Relaxed structures: Fm-3m NaCl(100) on I-42d AgAlS2(110)

8 cells of NaCl(100) on 3 of AgAlS2(110), with [01-1] along [1-10]; the film is strained by +2.8% and −1.8% in the plane and +0.0% along its normal. The learned potential PET-MAD placed the film on the substrate, for up to three pairs of terminations. DFT then relaxed up to 6 Å on each side of the interface, with the rest of the substrate held and the rest of the film rigid, and the same atoms of each slab alone.

The interface (27 Ag, 27 Al, 56 Cl, 56 Na and 54 S atoms), relaxed in r2SCAN+rVV10:
220
Lattice="4.9854 6.348 0 -14.6172 6.348 0 0 0 50.4" pbc="T T F"
S -8.43 3.828 7.082
S -1.895 3.828 7.082
S -9.979 10.176 7.082
S -12.161 7.224 7.746
S -5.627 7.224 7.746
S 0.907 7.224 7.746
Al -3.567 2.999 8.125
Ag -7.832 5.989 8.063
Ag -1.298 5.989 8.063
Al -11.649 9.347 8.125
Al -5.115 9.347 8.125
Ag -9.381 12.337 8.063
Ag -1.02 3.275 9.382
Ag -9.103 9.623 9.382
Ag -2.569 9.623 9.382
S -5.014 4.042 9.465
S 1.521 4.042 9.465
S -6.562 10.39 9.465
Al -11.34 6.293 9.604
Al -4.806 6.293 9.604
Al 1.729 6.293 9.604
S -1.146 0.724 9.854
S -9.229 7.072 9.854
S -2.695 7.072 9.854
S -12.458 6.973 11.461
S -5.924 6.973 11.461
S 0.61 6.973 11.461
Al -14.612 6.349 11.647
Al -8.078 6.349 11.647
Al -1.544 6.349 11.647
Ag -4.029 3.14 11.657
Ag -12.112 9.488 11.657
Ag -5.578 9.488 11.657
S -8.195 4.096 11.781
S -1.661 4.096 11.781
S -9.743 10.443 11.781
S -0.9 0.933 13.478
S -8.983 7.281 13.478
S -2.449 7.281 13.478
Al -7.309 3.174 13.656
Al -0.774 3.174 13.656
Ag -11.35 6.348 13.656
Ag -4.816 6.348 13.656
Ag 1.718 6.348 13.656
Al -8.857 9.522 13.656
S -5.162 3.828 13.834
S 1.372 3.828 13.834
S -6.71 10.176 13.834
S -8.429 3.828 15.496
S -1.895 3.828 15.496
S -9.978 10.176 15.496
Ag 0 0 15.674
Al -4.042 3.174 15.674
Al 2.493 3.174 15.674
Ag -8.083 6.348 15.674
Ag -1.549 6.348 15.674
Al -5.59 9.522 15.674
S -12.251 7.281 15.851
S -5.716 7.281 15.851
S 0.818 7.281 15.851
S -4.942 4.107 17.514
S 1.592 4.107 17.514
S -6.491 10.455 17.514
Ag -7.309 3.174 17.692
Ag -0.774 3.174 17.692
Al -11.35 6.348 17.692
Al -4.816 6.348 17.692
Al 1.718 6.348 17.692
Ag -8.857 9.522 17.692
S -1.12 0.654 17.869
S -9.203 7.002 17.869
S -2.669 7.002 17.869
S -12.458 7.01 19.525
S 0.545 7.107 19.47
S -5.919 6.999 19.551
Al -14.597 6.343 19.684
Al -8.078 6.355 19.716
Al -1.573 6.381 19.73
Ag -12.056 9.517 19.672
Ag -5.455 9.521 19.652
Ag -4.108 3.307 19.866
S -1.678 4.133 19.885
S -9.713 10.455 19.887
S -8.098 4.108 19.97
S -0.948 0.94 21.464
S -9.07 7.282 21.51
Ag 1.627 6.377 21.571
S -2.53 7.289 21.574
Al -0.704 3.161 21.679
Al -8.823 9.514 21.74
Ag -11.473 6.324 21.767
Ag -4.968 6.404 21.84
Al -7.291 3.176 21.884
S 1.432 3.828 21.868
S -6.66 10.126 21.852
S -5.122 3.81 22.192
Ag -7.675 6.213 23.296
Ag -14.236 6.28 23.323
Ag -1.03 6.253 23.267
S -1.706 3.794 23.583
Al -12.033 9.369 23.611
S -9.934 10.2 23.582
Al -3.74 2.846 23.719
S -8.422 3.819 23.738
Al -5.589 9.409 23.693
S 1.176 7.042 23.933
S -12.101 7.235 24.002
S -5.631 7.261 24.128
Cl -6.69 10.467 25.419
Cl 1.903 3.853 25.728
Cl -3.96 3.352 26.004
Na -0.941 3.438 26.261
Na -4.064 6.099 26.325
Na -9.816 10.519 26.334
Na -9.279 5.045 26.514
Na 1.57 6.594 26.519
Na -1.636 8.961 26.474
Cl -0.578 0.614 26.586
Cl -1.25 6.19 26.634
Na -12.415 7.471 26.612
Na -6.883 7.947 26.607
Cl -9.646 7.802 26.732
Cl -6.679 5.302 26.868
Cl -4.202 8.676 26.97
Na -0.627 0.652 29.33
Cl -0.862 3.41 29.253
Na -1.217 6.207 29.348
Cl 1.608 6.588 29.305
Cl -9.97 10.584 29.28
Na -3.661 3.069 29.425
Cl -9.508 5.033 29.442
Cl -3.921 5.768 29.434
Cl -12.477 7.395 29.352
Na -9.666 7.777 29.41
Cl -6.957 8.227 29.447
Cl -1.358 8.951 29.439
Na 1.881 3.832 29.462
Na -6.685 5.386 29.476
Na -4.151 8.569 29.529
Na -7.196 10.934 29.516
Cl -0.617 0.647 32.193
Cl -3.648 3.027 32.193
Na -0.886 3.424 32.193
Cl 1.876 3.821 32.193
Na -9.441 5.011 32.193
Cl -6.679 5.408 32.193
Na -3.917 5.805 32.193
Cl -1.155 6.201 32.193
Na 1.607 6.598 32.193
Na -12.472 7.392 32.193
Cl -9.71 7.788 32.193
Na -6.948 8.185 32.193
Cl -4.186 8.582 32.193
Na -1.424 8.979 32.193
Na -9.979 10.566 32.193
Cl -7.217 10.962 32.193
Na -0.617 0.647 34.969
Na -3.648 3.027 34.969
Cl -0.886 3.424 34.969
Na 1.876 3.821 34.969
Cl -9.441 5.011 34.969
Na -6.679 5.408 34.969
Cl -3.917 5.805 34.969
Na -1.155 6.201 34.969
Cl 1.607 6.598 34.969
Cl -12.472 7.392 34.969
Na -9.71 7.788 34.969
Cl -6.948 8.185 34.969
Na -4.186 8.582 34.969
Cl -1.424 8.979 34.969
Cl -9.979 10.566 34.969
Na -7.217 10.962 34.969
Cl -0.617 0.647 37.745
Cl -3.648 3.027 37.745
Na -0.886 3.424 37.745
Cl 1.876 3.821 37.745
Na -9.441 5.011 37.745
Cl -6.679 5.408 37.745
Na -3.917 5.805 37.745
Cl -1.155 6.201 37.745
Na 1.607 6.598 37.745
Na -12.472 7.392 37.745
Cl -9.71 7.788 37.745
Na -6.948 8.185 37.745
Cl -4.186 8.582 37.745
Na -1.424 8.979 37.745
Na -9.979 10.566 37.745
Cl -7.217 10.962 37.745
Na -0.605 0.655 40.539
Na -3.636 3.035 40.539
Cl -0.884 3.426 40.509
Na 1.888 3.828 40.539
Cl -9.439 5.012 40.509
Na -6.667 5.415 40.539
Cl -3.915 5.806 40.509
Na -1.143 6.209 40.539
Cl 1.609 6.599 40.509
Cl -12.47 7.393 40.509
Na -9.698 7.796 40.539
Cl -6.946 8.186 40.509
Na -4.175 8.589 40.539
Cl -1.422 8.98 40.509
Cl -9.977 10.567 40.509
Na -7.206 10.97 40.539
Na -0.883 3.427 43.242
Na -9.438 5.014 43.242
Na -3.914 5.807 43.242
Na 1.61 6.601 43.242
Na -12.469 7.394 43.242
Na -6.945 8.188 43.242
Na -1.421 8.981 43.242
Na -9.976 10.568 43.242
Cl -0.614 0.648 43.347
Cl -3.645 3.028 43.347
Cl 1.879 3.822 43.347
Cl -6.676 5.409 43.347
Cl -1.153 6.202 43.347
Cl -9.708 7.789 43.347
Cl -4.184 8.583 43.347
Cl -7.215 10.963 43.347

The strained slab of Fm-3m NaCl(100) alone (56 Cl and 56 Na atoms), relaxed in r2SCAN+rVV10:
112
Lattice="4.9854 6.348 0 -14.6172 6.348 0 0 0 30.24" pbc="T T F"
Cl -0.622 0.644 6.745
Cl -3.648 3.025 6.745
Cl 1.873 3.816 6.746
Cl -6.679 5.406 6.744
Cl -1.154 6.198 6.747
Cl -9.71 7.787 6.746
Cl -4.187 8.579 6.745
Cl -7.218 10.959 6.749
Na 1.603 6.594 6.849
Na -12.474 7.388 6.849
Na -6.95 8.182 6.849
Na -9.981 10.568 6.85
Na -0.887 3.421 6.852
Na -9.441 5.008 6.854
Na -3.918 5.801 6.85
Na -1.426 8.978 6.85
Na -0.617 0.645 9.543
Na -3.65 3.027 9.545
Na 1.876 3.816 9.541
Na -6.679 5.414 9.541
Na -1.156 6.198 9.543
Na -9.71 7.785 9.543
Na -4.183 8.579 9.545
Na -7.217 10.954 9.544
Cl -0.888 3.419 9.581
Cl -9.44 5.01 9.581
Cl -3.914 5.803 9.579
Cl 1.605 6.592 9.578
Cl -12.474 7.384 9.578
Cl -6.946 8.173 9.579
Cl -1.425 8.979 9.577
Cl -9.98 10.56 9.578
Cl -0.618 0.639 12.343
Cl -3.649 3.019 12.343
Na -0.887 3.416 12.343
Cl 1.875 3.813 12.343
Na -9.442 5.003 12.343
Cl -6.68 5.4 12.343
Na -3.918 5.797 12.343
Cl -1.156 6.193 12.343
Na 1.606 6.59 12.343
Na -12.473 7.384 12.343
Cl -9.711 7.78 12.343
Na -6.949 8.177 12.343
Cl -4.187 8.574 12.343
Na -1.425 8.971 12.343
Na -9.98 10.558 12.343
Cl -7.218 10.954 12.343
Na -0.618 0.639 15.119
Na -3.649 3.019 15.119
Cl -0.887 3.416 15.119
Na 1.875 3.813 15.119
Cl -9.442 5.003 15.119
Na -6.68 5.4 15.119
Cl -3.918 5.797 15.119
Na -1.156 6.193 15.119
Cl 1.606 6.59 15.119
Cl -12.473 7.384 15.119
Na -9.711 7.78 15.119
Cl -6.949 8.177 15.119
Na -4.187 8.574 15.119
Cl -1.425 8.971 15.119
Cl -9.98 10.558 15.119
Na -7.218 10.954 15.119
Cl -0.618 0.639 17.895
Cl -3.649 3.019 17.895
Na -0.887 3.416 17.895
Cl 1.875 3.813 17.895
Na -9.442 5.003 17.895
Cl -6.68 5.4 17.895
Na -3.918 5.797 17.895
Cl -1.156 6.193 17.895
Na 1.606 6.59 17.895
Na -12.473 7.384 17.895
Cl -9.711 7.78 17.895
Na -6.949 8.177 17.895
Cl -4.187 8.574 17.895
Na -1.425 8.971 17.895
Na -9.98 10.558 17.895
Cl -7.218 10.954 17.895
Na -0.606 0.647 20.688
Na -3.637 3.027 20.688
Cl -0.884 3.418 20.658
Na 1.887 3.82 20.688
Cl -9.44 5.004 20.658
Na -6.668 5.407 20.688
Cl -3.916 5.798 20.658
Na -1.144 6.201 20.688
Cl 1.608 6.591 20.658
Cl -12.471 7.385 20.658
Na -9.699 7.788 20.688
Cl -6.947 8.178 20.658
Na -4.176 8.581 20.688
Cl -1.423 8.972 20.658
Cl -9.978 10.559 20.658
Na -7.207 10.962 20.688
Na -0.884 3.419 23.392
Na -9.439 5.006 23.392
Na -3.915 5.799 23.392
Na 1.609 6.593 23.392
Na -12.47 7.386 23.392
Na -6.946 8.18 23.392
Na -1.422 8.973 23.392
Na -9.977 10.56 23.392
Cl -0.615 0.64 23.496
Cl -3.646 3.02 23.496
Cl 1.878 3.814 23.496
Cl -6.677 5.401 23.496
Cl -1.154 6.194 23.496
Cl -9.709 7.781 23.496
Cl -4.185 8.575 23.496
Cl -7.216 10.955 23.496
